Relaxed structures: amorphous SiO2/HfO2 with an oxide layer of 75% Al and 25% Ta

Each slab has the added oxide between SiO2 below and HfO2 above. Learned potentials melted, quenched and relaxed it. DFT then relaxed only its middle, for up to 12 steps.

A slab (Al6Hf24O110Si24Ta2), relaxed in r2SCAN:
166
Lattice="10.5 0 0 0 10.5 0 0 0 29" pbc="T T F"
O 3.533 9.895 5.31
O 1.272 0.677 5.399
O 3.287 2.171 5.366
O 3.229 7.18 5.659
O 9.991 2.781 5.753
Si 2.821 0.724 5.913
O 2.45 4.68 5.877
O 9.232 0.253 6.102
O 5.011 3.895 6.054
Si 0.002 1.269 6.16
O 7.404 2.807 6.209
Si 3.462 3.5 6.273
Si 3.416 8.642 6.34
Si 2.376 6.126 6.571
Si 8.826 3.444 6.681
O 0.836 6.633 6.733
O 8.62 5.064 6.78
Si 6.089 3.212 7.057
O 1.993 8.897 7.136
O 7.237 9.408 7.228
O 4.726 8.61 7.274
Si 8.752 9.887 7.402
O 3.221 0.674 7.519
O 6.768 6.92 7.473
O 9.786 8.64 7.574
O 0.48 1.343 7.719
Si 0.744 7.982 7.663
O 5.498 1.942 7.879
O 3.233 3.182 7.872
Si 7.53 5.58 7.895
Si 6.188 8.374 7.891
O 6.457 4.384 8.108
O 3.021 6.167 8.086
O 9.069 2.975 8.223
Si 3.953 1.817 8.421
O 8.807 0.345 8.721
Si 9.789 1.639 8.78
O 1.143 7.599 9.203
O 8.218 5.798 9.369
Si 2.54 6.804 9.499
O 6.17 8.538 9.498
O 3.766 7.69 9.947
O 3.966 1.946 10.014
O 0.044 4.858 10.123
O 10.099 1.823 10.332
Si 9.021 5.18 10.624
Si 4.972 8.504 10.577
O 2.367 5.798 10.739
O 4.312 9.995 10.727
O 1.969 3.263 11.036
O 8.477 3.754 11.19
Si 1.267 4.708 11.159
Si 3.416 2.682 11.337
Si 9.148 2.31 11.56
O 7.919 1.313 11.889
O 9.135 6.226 11.886
O 4.387 3.671 12.103
O 5.385 8.086 12.055
Si 4.225 0.004 12.229
O 3.236 1.382 12.358
O 0.755 4.883 12.686
O 5.644 0.423 12.777
O 10.143 2.302 12.823
O 5.89 5.525 13.042
Si 6.922 1.33 13.167
O 3.236 9.753 13.25
Si 5.362 4.064 13.388
Al 5.221 7.071 13.441
O 0.772 7.858 13.394
O 6.452 2.853 13.464
Ta 10.053 6.394 13.58
Al 2.724 1.127 14.146
O 3.501 7.175 14.148
Hf 0.266 3.381 14.296
O 2.255 2.854 14.423
O 8.954 4.404 14.441
O 7.588 0.636 14.466
O 8.753 7.26 14.53
Ta 2.147 8.607 14.512
O 4.607 4.17 14.818
O 5.907 7.496 15.025
O 1.647 0.007 15.079
O 0.561 5.502 15.067
O 4.118 1.149 15.204
Al 3.222 3.716 15.72
Al 7.484 7.176 15.721
O 0.018 2.174 15.815
O 3.88 9.063 15.785
Si 8.37 4.303 15.956
O 1.53 7.778 16.051
O 7.236 5.431 16.163
Hf 4.122 7.021 16.242
O 7.699 2.894 16.292
Si 4.279 0.034 16.351
Hf 7.471 0.995 16.382
O 2.803 5.327 16.518
O 5.748 0.179 17.019
Hf 0.896 5.979 17.047
Hf 1.273 1.251 17.054
O 2.55 2.821 17.101
O 9.526 4.743 17.108
O 8.176 7.543 17.3
O 3.304 0.273 17.646
O 8.814 0.323 17.551
O 5.527 6.765 17.595
O 3.194 7.636 17.926
O 4.707 3.945 18.271
Hf 7.356 6.005 18.254
O 0.879 10.127 18.342
O 0.321 2.13 18.61
O 0.64 7.448 18.63
Al 1.943 8.723 18.59
O 7.638 3.996 18.694
O 0.986 4.701 18.669
Hf 2.853 3.829 18.956
Hf 9.649 3.776 19.161
Hf 9.681 0.379 19.304
Hf 4.671 0.267 19.366
Hf 4.635 7.297 19.424
O 5.603 9.056 19.397
O 6.02 1.68 19.5
Hf 5.938 3.628 19.713
O 8.969 5.896 19.711
Al 9.783 7.478 19.726
O 3.259 2.12 19.898
O 3.321 5.613 19.915
O 6.131 5.836 19.851
O 8.995 9.036 19.89
O 3.074 9.112 19.917
O 8.758 2.091 19.967
O 4.627 0.364 21.519
O 9.879 0.355 21.533
O 4.628 3.862 21.52
O 9.881 3.856 21.536
O 4.629 7.363 21.516
O 9.88 7.359 21.536
O 2.1 0.359 21.714
O 7.353 0.368 21.726
O 2.103 3.862 21.718
O 7.354 3.865 21.724
O 2.1 7.362 21.713
O 7.356 7.366 21.725
Hf 3.22 2.111 22
Hf 8.471 2.115 22.02
Hf 3.219 5.614 22
Hf 8.471 5.614 22.02
Hf 3.219 9.111 21.998
Hf 8.47 9.117 22.019
Hf 0.638 0.357 23.113
Hf 5.879 0.367 23.108
Hf 0.64 3.858 23.115
Hf 5.881 3.865 23.107
Hf 0.639 7.359 23.115
Hf 5.881 7.366 23.105
O 1.79 2.108 23.532
O 4.589 2.118 23.476
O 7.031 2.118 23.542
O 9.848 2.108 23.489
O 1.786 5.613 23.532
O 4.588 5.619 23.474
O 7.028 5.616 23.537
O 9.843 5.607 23.493
O 1.787 9.106 23.532
O 4.588 9.116 23.472
O 7.028 9.118 23.538
O 9.844 9.115 23.492

A slab (Al6Hf24O110Si24Ta2), relaxed in r2SCAN:
166
Lattice="10.5 0 0 0 10.5 0 0 0 29" pbc="T T F"
O 6.418 1.572 5.379
O 6.151 4.342 5.405
O 4.098 6.416 5.38
O 1.29 6.825 5.425
O 9.166 7.465 5.525
O 8.534 3.008 5.552
O 7.341 9.453 5.686
Si 6.956 3.012 5.949
O 4.811 10.078 5.944
O 0.769 2.7 5.951
O 10.021 4.987 6.014
Si 5.498 5.743 6.013
O 6.619 6.899 5.957
Si 6.309 0.128 6.139
Si 2.75 7.057 6.12
Si 10.364 6.546 6.155
Si 7.791 7.989 6.239
O 2.642 0.963 6.409
Si 9.867 3.431 6.36
O 2.774 8.665 6.35
Si 3.431 10.082 6.773
Si 2.055 2.389 6.907
O 3.116 3.634 6.928
O 5.06 5.32 7.519
O 2.64 6.227 7.513
O 6.863 2.955 7.582
O 6.517 0.387 7.724
O 10.346 6.828 7.766
O 8.091 8.083 7.847
O 9.66 3.035 7.935
Si 3.524 4.917 7.872
O 3.594 10.123 8.38
O 1.585 2.335 8.466
Si 6.589 1.735 8.609
Si 9.029 7.041 8.686
O 8.13 5.674 8.86
O 5.045 1.729 9.232
Si 0.321 3.1 9.151
O 3.607 4.24 9.314
Si 4.242 0.359 9.658
O 7.577 1.663 9.88
O 0.886 4.477 9.872
O 9.519 7.868 9.938
O 10.064 2.299 10.318
Si 7.384 5.332 10.326
O 5.413 9.902 10.306
O 5.773 5.12 10.404
O 3.055 0.584 10.749
Si 4.332 4.44 10.736
O 0.816 9.554 10.721
Si 8.568 2.462 10.887
O 8.088 4.004 10.917
O 1.22 6.877 10.949
Si 0.183 8.101 11.025
Si 1.512 5.297 11.197
O 7.674 6.584 11.292
O 3.142 5.259 11.466
Si 1.762 0.028 11.635
O 4.607 3.111 11.651
Si 5.984 9.797 11.806
O 7.437 9.108 12.005
O 0.998 1.265 12.314
Si 8.19 7.685 12.349
O 6.093 0.905 12.391
O 8.646 1.891 12.418
O 9.783 8.024 12.387
O 0.847 4.747 12.538
O 4.976 9.127 12.802
O 2.26 9.577 12.816
Si 5.033 2.162 12.869
Al 10.203 1.58 13.367
O 3.843 1.36 13.646
Al 3.713 10.005 13.565
O 7.904 7.029 13.793
O 6.026 2.844 13.938
Hf 7.453 1.14 14.165
Al 0.763 4.394 14.211
O 9.345 0.371 14.315
O 10.297 2.932 14.493
O 9.915 5.354 14.936
Si 8.531 6.272 15.096
O 2.169 4.045 15.22
O 3.86 9.45 15.172
O 7.154 9.937 15.176
O 0.574 9.049 15.392
O 7.86 2.475 15.5
O 7.599 4.977 15.475
Al 6.301 3.697 15.738
Al 9.106 3.73 15.702
O 4.581 4.242 15.72
O 2.672 7.193 15.844
Hf 9.154 9.373 15.807
Hf 3.357 2.23 15.875
O 8.814 7.454 16.13
O 2.095 0.696 16.199
O 5.123 1.257 16.154
Ta 2.22 9.146 16.277
Ta 3.139 5.492 16.45
Hf 5.517 9.466 16.457
O 6.119 7.703 16.915
O 9.459 3.874 17.416
O 6.542 3.352 17.476
O 9.229 10.281 17.542
O 1.685 5.247 17.62
O 3.818 9.315 17.649
O 3.705 2.648 17.762
O 4.207 6.009 17.895
O 1.355 9.276 17.969
O 6.425 10.338 18.012
Hf 5.624 1.702 18.23
O 1.1 2.528 18.241
Hf 0.565 0.65 18.362
Al 0.464 4.159 18.564
Hf 6.231 7.087 18.803
Hf 8.04 3.719 19.015
O 7.091 5.387 19.121
O 7.361 1.76 19.339
O 7.648 8.332 19.332
Hf 8.05 10.25 19.385
Hf 2.987 9.21 19.527
Hf 2.871 2.583 19.635
Hf 3.001 5.833 19.599
O 2.07 0.6 19.655
O 1.999 7.582 19.752
O 9.834 0.629 19.893
O 4.567 1.155 19.861
O 1.762 4.306 19.883
O 9.748 4.301 19.857
O 4.655 7.834 19.918
O 4.318 4.257 19.995
O 3.322 2.621 21.605
O 8.572 2.621 21.608
O 3.322 6.123 21.605
O 8.572 6.122 21.607
O 3.323 9.621 21.605
O 8.572 9.619 21.607
O 0.6 2.618 21.807
O 5.851 2.62 21.803
O 0.6 6.118 21.805
O 5.851 6.119 21.802
O 0.601 9.618 21.804
O 5.85 9.62 21.801
Hf 4.74 0.871 22.089
Hf 9.989 0.866 22.092
Hf 4.739 4.371 22.088
Hf 9.988 4.367 22.093
Hf 4.738 7.87 22.087
Hf 9.988 7.867 22.092
Hf 2.075 2.617 23.192
Hf 7.325 2.619 23.192
Hf 2.076 6.117 23.192
Hf 7.325 6.119 23.192
Hf 2.077 9.616 23.191
Hf 7.324 9.619 23.191
O 0.931 0.867 23.617
O 3.373 0.869 23.561
O 6.18 0.87 23.614
O 8.621 0.868 23.565
O 0.93 4.368 23.62
O 3.371 4.37 23.56
O 6.18 4.371 23.616
O 8.621 4.371 23.566
O 0.932 7.867 23.617
O 3.372 7.87 23.563
O 6.18 7.87 23.614
O 8.621 7.87 23.567

A slab (Al6Hf24O110Si24Ta2), relaxed in r2SCAN:
166
Lattice="10.5 0 0 0 10.5 0 0 0 29" pbc="T T F"
O 2.559 4.74 5.395
O 4.433 6.752 5.409
O 5.259 4.156 5.465
O 10.474 4.151 5.732
Si 4.066 5.213 5.843
O 2.59 8.597 5.842
O 5.955 1.586 5.95
O 5.133 9.379 5.905
O 7.864 3.404 6.143
O 10.284 9.016 6.12
Si 4.122 8.143 6.248
Si 6.244 3.152 6.329
Si 1.242 4.993 6.347
O 0.971 6.608 6.378
O 7.634 10.082 6.406
Si 1.165 8.214 6.549
Si 6.064 0.06 6.563
Si 9.262 3.897 6.807
Si 8.955 9.348 7.046
O 3.843 5.244 7.442
O 9.126 5.378 7.449
O 8.441 7.936 7.619
O 4.256 7.725 7.846
O 5.896 3.523 7.875
O 1.379 4.453 7.899
O 9.848 2.943 8.022
O 5.434 0.229 8.063
O 1.408 8.662 8.083
O 6.817 6.023 8.223
Si 8.358 6.497 8.299
O 9.446 10.3 8.26
Si 3.867 6.323 8.636
Si 6.134 4.733 8.937
Si 0.545 3.571 8.996
O 2.57 6.756 9.451
Si 5.833 0.012 9.629
O 4.848 5.445 9.632
Si 1.668 8.109 9.599
O 7.326 0.62 9.68
Si 8.888 0.209 9.763
O 1.782 2.945 9.847
O 7.332 4.181 9.911
O 8.747 6.448 9.915
O 10.111 4.295 10.146
O 4.683 0.943 10.246
O 9.689 1.455 10.418
O 5.788 9.067 10.429
Si 8.654 4.844 10.546
O 2.329 9.283 10.506
O 0.531 7.538 10.586
O 8.976 9.399 10.673
Al 9.433 7.854 11.149
Si 2.39 3.481 11.28
O 2.747 5.014 11.511
O 6.524 6.761 11.637
Si 4.441 1.232 11.802
O 3.57 2.589 11.831
O 4.057 7.599 11.83
Si 5.607 8.131 11.789
Al 0.011 1.706 11.903
Si 2.178 9.829 12.034
O 8.442 4.951 12.13
O 0.993 0.355 12.188
O 1.082 3.151 12.226
O 3.576 0.006 12.452
O 5.828 1.432 12.503
Ta 2.578 6.622 12.588
Si 7.639 6.298 12.742
O 8.81 7.397 12.698
O 0.73 5.789 13.082
O 1.774 8.565 13.147
O 6.079 8.776 13.169
O 9.718 2.304 13.393
Ta 0.417 4.168 13.85
Al 6.317 1.554 14.126
O 6.936 5.844 14.111
O 3.219 6.296 14.143
O 7.694 0.388 14.29
O 6.38 3.248 14.45
O 10.473 9.896 14.607
Al 6.632 9.455 14.67
Si 1.305 9.025 14.79
Hf 9.49 1.037 14.895
O 5.392 0.278 15.002
O 1.813 4.123 14.976
O 9.524 4.545 15.09
Si 6.325 4.702 15.094
O 2.598 9.852 15.245
O 4.892 5.066 15.7
O 0.909 7.862 15.849
O 0.356 1.98 15.958
O 3.754 2.403 16.015
O 7.2 8.516 15.996
O 8.225 2.336 16.141
Hf 3.876 0.46 16.266
Si 8.719 3.894 16.294
Hf 3.304 4.204 16.401
O 7.318 4.705 16.445
Al 7.387 7.773 17.537
O 4.606 9.443 17.457
O 2.197 0.689 17.639
O 2.51 6.117 17.581
O 5.856 1.179 17.744
O 9.483 3.832 17.756
O 8.944 6.715 17.765
Hf 0.442 7.552 17.774
Hf 0.614 1.885 17.88
O 5.854 6.8 17.95
O 9.22 0.927 18.114
Hf 7.515 2.068 18.129
O 1.709 3.548 18.117
Hf 3.953 7.678 18.192
O 4.22 4.194 18.387
O 2.094 8.457 18.473
O 10.132 8.993 18.765
O 7.393 9.077 18.809
O 7.3 3.822 19.147
Hf 2.392 4.983 19.241
Hf 5.766 5.188 19.238
Hf 9.019 5.263 19.208
Hf 5.637 10.236 19.235
Al 8.865 10.082 19.324
Hf 2.402 10.238 19.392
O 0.481 6.009 19.503
O 3.998 0.94 19.797
O 7.452 0.884 19.821
O 0.768 1.02 19.798
O 3.994 6.246 19.812
O 4.194 8.85 19.789
O 7.472 6.281 19.856
O 2.248 5.042 21.415
O 5.75 5.043 21.415
O 9.251 5.042 21.413
O 2.25 10.291 21.416
O 5.748 10.292 21.416
O 9.252 10.291 21.416
O 2.25 2.317 21.608
O 5.75 2.317 21.61
O 9.247 2.317 21.608
O 2.249 7.569 21.606
O 5.75 7.569 21.61
O 9.249 7.568 21.608
Hf 0.498 1.202 21.898
Hf 3.999 1.202 21.899
Hf 7.498 1.203 21.899
Hf 0.498 6.452 21.897
Hf 3.999 6.453 21.897
Hf 7.499 6.453 21.897
Hf 2.25 3.788 22.997
Hf 5.75 3.789 22.998
Hf 9.249 3.789 22.998
Hf 2.249 9.038 22.998
Hf 5.75 9.039 23
Hf 9.25 9.038 23
O 0.498 2.641 23.421
O 3.999 2.641 23.424
O 7.499 2.64 23.426
O 0.498 5.083 23.371
O 3.998 5.083 23.371
O 7.501 5.082 23.371
O 0.5 7.89 23.422
O 3.998 7.891 23.423
O 7.5 7.89 23.425
O 0.5 10.333 23.373
O 3.999 10.332 23.374
O 7.499 10.331 23.373

A slab (Al6Hf24O110Si24Ta2), relaxed in r2SCAN:
166
Lattice="10.5 0 0 0 10.5 0 0 0 29" pbc="T T F"
O 8.712 0.802 5.34
O 3.571 0.845 5.507
O 0.924 1.578 5.455
O 3.072 6.178 5.496
O 9.361 3.34 5.582
O 2.744 3.464 5.596
O 6.132 10.405 5.738
O 8.337 8.736 5.781
Si 9.87 1.815 5.919
O 0.664 5.128 5.903
Si 2.43 1.911 6.024
O 8.807 6.131 5.991
O 4.128 8.732 5.966
Si 2.249 4.91 6.144
Si 7.721 10.218 6.083
Si 9.651 4.77 6.326
Si 4.583 10.281 6.265
Si 3.612 7.319 6.552
Si 8.448 7.494 6.822
O 4.711 6.505 7.43
O 9.931 1.533 7.523
O 7.008 7.413 7.516
O 2.352 7.602 7.562
O 2.51 1.845 7.651
O 7.852 10.403 7.696
O 2.392 4.998 7.769
O 4.439 0.126 7.868
O 9.295 4.494 7.898
O 9.434 7.773 8.1
O 7.606 2.42 8.192
O 6.715 4.896 8.28
Si 6.062 6.389 8.29
Si 8.604 1.15 8.377
Si 2.115 6.365 8.601
Si 3.667 1.329 8.669
Si 7.96 3.932 8.651
O 4.771 2.489 9.046
O 0.704 6.516 9.384
Si 10.054 7.654 9.564
O 3.224 6.589 9.729
O 6.087 6.896 9.828
O 0.089 9.164 9.78
O 3.076 0.565 9.946
O 9.049 0.81 9.883
O 8.458 3.805 10.216
Si 4.436 3.366 10.435
O 2.861 3.795 10.511
O 5.293 4.685 10.749
Si 10.03 10.35 10.738
O 9.153 7.336 10.899
Si 5.661 6.209 11.237
Si 2.964 7.19 11.204
O 2.399 8.707 11.208
Si 2.378 10.347 11.205
O 0.896 0.507 11.279
O 0.443 3.925 11.345
Si 9.373 3.542 11.532
O 4.712 2.366 11.671
Si 1.941 4.383 11.725
O 4.441 7.141 11.818
O 2.069 6.016 11.919
O 9.269 9.685 12.011
O 9.249 2.091 12.25
Si 9.245 8.08 12.388
O 3.126 0.337 12.531
O 6.642 6.203 12.485
O 8.841 4.636 12.632
O 0.069 7.563 13.136
O 2.539 3.828 13.152
Ta 4.235 1.647 13.34
O 5.736 0.629 13.531
O 8.1 7.983 13.543
Al 9.377 1.494 13.883
Si 8.686 4.415 14.186
O 4.778 3.359 14.286
O 4.664 6.309 14.304
Hf 6.591 6.994 14.357
O 0.333 0.76 14.594
Ta 3.398 5.025 14.598
Al 0.362 6.827 14.655
O 8.41 0.196 14.765
O 9.019 2.973 14.774
Al 6.646 0.087 14.895
O 3.079 1.306 14.922
O 7.227 4.839 14.864
O 1.84 5.961 14.934
O 9.622 5.531 15.026
O 6.066 8.96 15.351
Si 1.627 1.132 15.558
O 6.305 1.528 15.936
O 0.346 8.162 15.86
O 3.385 8.388 16.046
Hf 5.716 3.604 16.081
Hf 9.741 9.888 16.138
O 4.019 4.695 16.338
O 1.22 2.439 16.402
O 7.289 6.795 16.387
O 1.441 10.335 16.577
Al 4.884 8.769 16.695
Hf 8.546 5.247 16.838
Al 1.885 8.618 16.75
O 7.281 3.759 17.37
O 8.387 9.183 17.488
Al 5.912 1.35 17.603
O 9.82 0.652 17.701
O 5.037 10.293 17.698
O 4.851 2.745 17.777
O 9.531 6.715 17.874
O 9.714 3.9 17.977
O 5.276 7.559 17.988
Hf 0.374 2.335 18.186
Hf 7.313 7.531 18.326
O 1.877 7.996 18.402
O 7.029 1.058 18.923
O 7.51 5.628 18.956
O 2.012 2.61 19.159
Hf 8.734 10.381 19.333
Hf 0.293 6.928 19.372
Hf 3.538 6.928 19.408
Hf 3.745 3.328 19.459
O 1.935 5.765 19.477
Hf 8.405 3.919 19.559
O 7.074 9.069 19.704
Hf 5.439 10.257 19.698
O 9.553 1.866 19.903
O 4.502 5.2 19.912
O 9.915 8.765 19.959
O 4.648 1.647 20.079
O 9.799 5.194 20.117
O 4.296 8.717 20.097
O 3.206 3.477 21.665
O 8.461 3.495 21.664
O 3.212 6.966 21.671
O 8.464 6.994 21.663
O 3.205 10.489 21.674
O 8.458 10.483 21.672
O 0.483 3.488 21.866
O 5.735 3.486 21.852
O 0.491 6.989 21.863
O 5.737 6.982 21.854
O 0.484 10.485 21.879
O 5.73 10.487 21.868
Hf 4.615 5.232 22.148
Hf 9.871 5.24 22.15
Hf 4.614 1.737 22.154
Hf 9.871 1.738 22.157
Hf 4.622 8.731 22.152
Hf 9.871 8.735 22.161
Hf 7.199 3.49 23.245
Hf 7.205 6.986 23.245
Hf 1.955 3.484 23.253
Hf 1.954 6.98 23.255
Hf 1.956 10.484 23.262
Hf 7.202 10.488 23.253
O 3.245 1.737 23.631
O 8.491 1.744 23.619
O 3.244 5.223 23.625
O 8.492 5.244 23.615
O 3.246 8.727 23.619
O 8.494 8.736 23.628
O 0.804 1.738 23.687
O 6.052 1.743 23.677
O 0.801 5.238 23.683
O 6.05 5.237 23.674
O 0.806 8.73 23.692
O 6.056 8.733 23.676

A slab (Al6Hf24O110Si24Ta2), relaxed in r2SCAN:
166
Lattice="10.5 0 0 0 10.5 0 0 0 29" pbc="T T F"
O 4.519 5.859 5.412
O 4.384 8.617 5.514
O 6.736 7.377 5.551
O 4.951 3.143 5.747
O 5.227 0.574 5.949
O 8.844 5.83 5.89
Si 5.155 7.275 5.935
O 8.979 3.137 6.089
O 2.621 10.382 6.201
O 0.638 4.596 6.346
Si 4.517 4.554 6.404
Si 4.161 9.939 6.421
Si 8.043 7.101 6.486
O 9.036 8.365 6.548
O 8.569 0.456 6.595
Si 9.541 4.578 6.605
O 1.422 2.11 6.656
Si 5.426 1.963 6.764
Si 8.461 1.982 7.11
O 3.075 4.313 7.097
Si 1.598 0.597 7.237
Si 1.624 3.633 7.211
O 6.899 2.22 7.33
Si 9.264 9.726 7.385
O 0.322 10.137 7.429
O 5.689 4.797 7.51
O 5.017 7.252 7.562
O 7.51 6.721 7.984
O 4.508 1.939 8.118
O 4.37 9.854 8.06
O 9.303 4.631 8.239
Si 6.006 6.187 8.283
O 9.339 2.092 8.492
O 2.257 0.732 8.715
O 1.1 3.578 8.764
Si 3.866 0.668 8.902
O 8.564 9.489 8.852
Si 10.008 3.449 9.124
O 0.289 7.803 9.463
O 5.61 6.314 9.841
O 2.973 7.036 9.957
Si 9.471 8.668 9.966
O 4.113 0.822 10.518
Si 1.419 7.116 10.461
O 9.679 3.561 10.657
Si 4.338 6.664 10.802
O 8.531 7.638 10.836
O 10.055 9.824 10.902
O 0.825 5.761 11.062
O 1.683 0.922 11.356
O 4.079 5.377 11.669
O 1.544 8.111 11.738
Si 3.202 1.259 11.835
Al 10.22 4.69 11.787
Si 0.337 0.304 11.9
O 4.779 7.831 11.904
O 3.153 2.832 12.232
O 9.75 1.417 12.27
Si 8.478 7.095 12.353
O 8.75 5.488 12.593
Al 3.944 4.208 12.839
O 7.088 7.335 13.091
Si 0.694 8.346 13.06
O 7.615 0.058 13.223
O 3.624 0.505 13.209
O 9.682 7.796 13.171
Si 5.543 7.741 13.326
O 0.667 9.941 13.252
Si 8.637 1.324 13.402
O 7.923 2.802 13.397
O 0.105 4.069 13.394
O 5.366 3.704 13.754
O 5.622 9.111 14.204
O 2.994 4.933 14.306
O 4.944 6.613 14.332
O 1.489 7.604 14.268
Hf 8.742 4.189 14.416
Si 6.766 10.186 14.567
Al 3.068 0.829 14.825
O 1.579 1.741 14.756
Hf 1.426 3.616 14.845
O 9.235 1.227 14.865
O 6.134 1.118 15.027
Ta 5.675 2.908 15.362
Si 3.942 5.863 15.358
O 3.859 2.231 15.773
O 10.124 3.832 15.81
O 0.236 9.573 15.824
O 7.734 9.669 15.805
O 3.143 9.762 15.795
Ta 1.655 8.452 15.931
O 7.318 3.764 15.995
Al 9.329 0.114 16.184
O 4.665 4.693 16.268
O 3.233 7.011 16.304
O 1.887 4.255 16.844
O 0.907 7.306 17.306
O 9.431 1.507 17.393
O 5.606 10.13 17.423
O 8.492 7.008 17.455
O 5.641 2.594 17.576
O 5.556 7.551 17.553
O 1.931 1.944 17.718
Hf 3.537 3.299 17.669
Hf 4.041 8.953 17.681
Hf 0.168 3.274 17.793
Hf 7.32 8.676 17.791
O 9.247 9.521 17.824
Al 7.215 3.472 18.015
O 1.94 9.379 17.956
O 8.856 4.079 18.158
Al 0.265 8.768 18.423
O 3.615 5.049 18.819
O 6.748 4.96 18.858
Hf 1.863 6.231 18.892
Hf 5.61 0.963 19.025
O 0.413 4.952 19.029
Hf 8.806 5.934 19.01
Hf 5.318 6.268 19.091
Hf 2.032 0.658 19.205
Hf 9.072 0.703 19.201
O 3.9 10.271 19.239
O 7.255 10.187 19.26
O 7.312 2.247 19.439
O 3.611 7.575 19.387
O 3.787 2.277 19.485
O 0.149 2.212 19.596
O 0.137 7.448 19.584
O 7.172 7.457 19.569
O 0.286 10.153 19.609
O 1.959 1.11 21.201
O 5.451 1.108 21.203
O 8.946 1.108 21.203
O 1.955 6.366 21.177
O 5.449 6.362 21.181
O 8.947 6.363 21.177
O 1.956 3.637 21.386
O 5.451 3.635 21.397
O 8.952 3.634 21.392
O 1.958 8.893 21.375
O 5.46 8.891 21.378
O 8.956 8.892 21.375
Hf 0.204 2.522 21.684
Hf 3.703 2.519 21.689
Hf 7.2 2.521 21.69
Hf 0.206 7.777 21.655
Hf 3.707 7.774 21.656
Hf 7.206 7.773 21.659
Hf 1.955 5.115 22.765
Hf 5.451 5.115 22.773
Hf 8.953 5.115 22.767
Hf 1.959 10.353 22.779
Hf 5.458 10.353 22.782
Hf 8.956 10.352 22.78
O 0.202 6.407 23.127
O 3.701 6.406 23.134
O 7.2 6.407 23.135
O 0.205 1.148 23.154
O 3.705 1.147 23.163
O 7.2 1.149 23.164
O 0.205 3.967 23.201
O 3.7 3.964 23.209
O 7.203 3.967 23.207
O 0.207 9.204 23.193
O 3.709 9.203 23.193
O 7.21 9.204 23.198
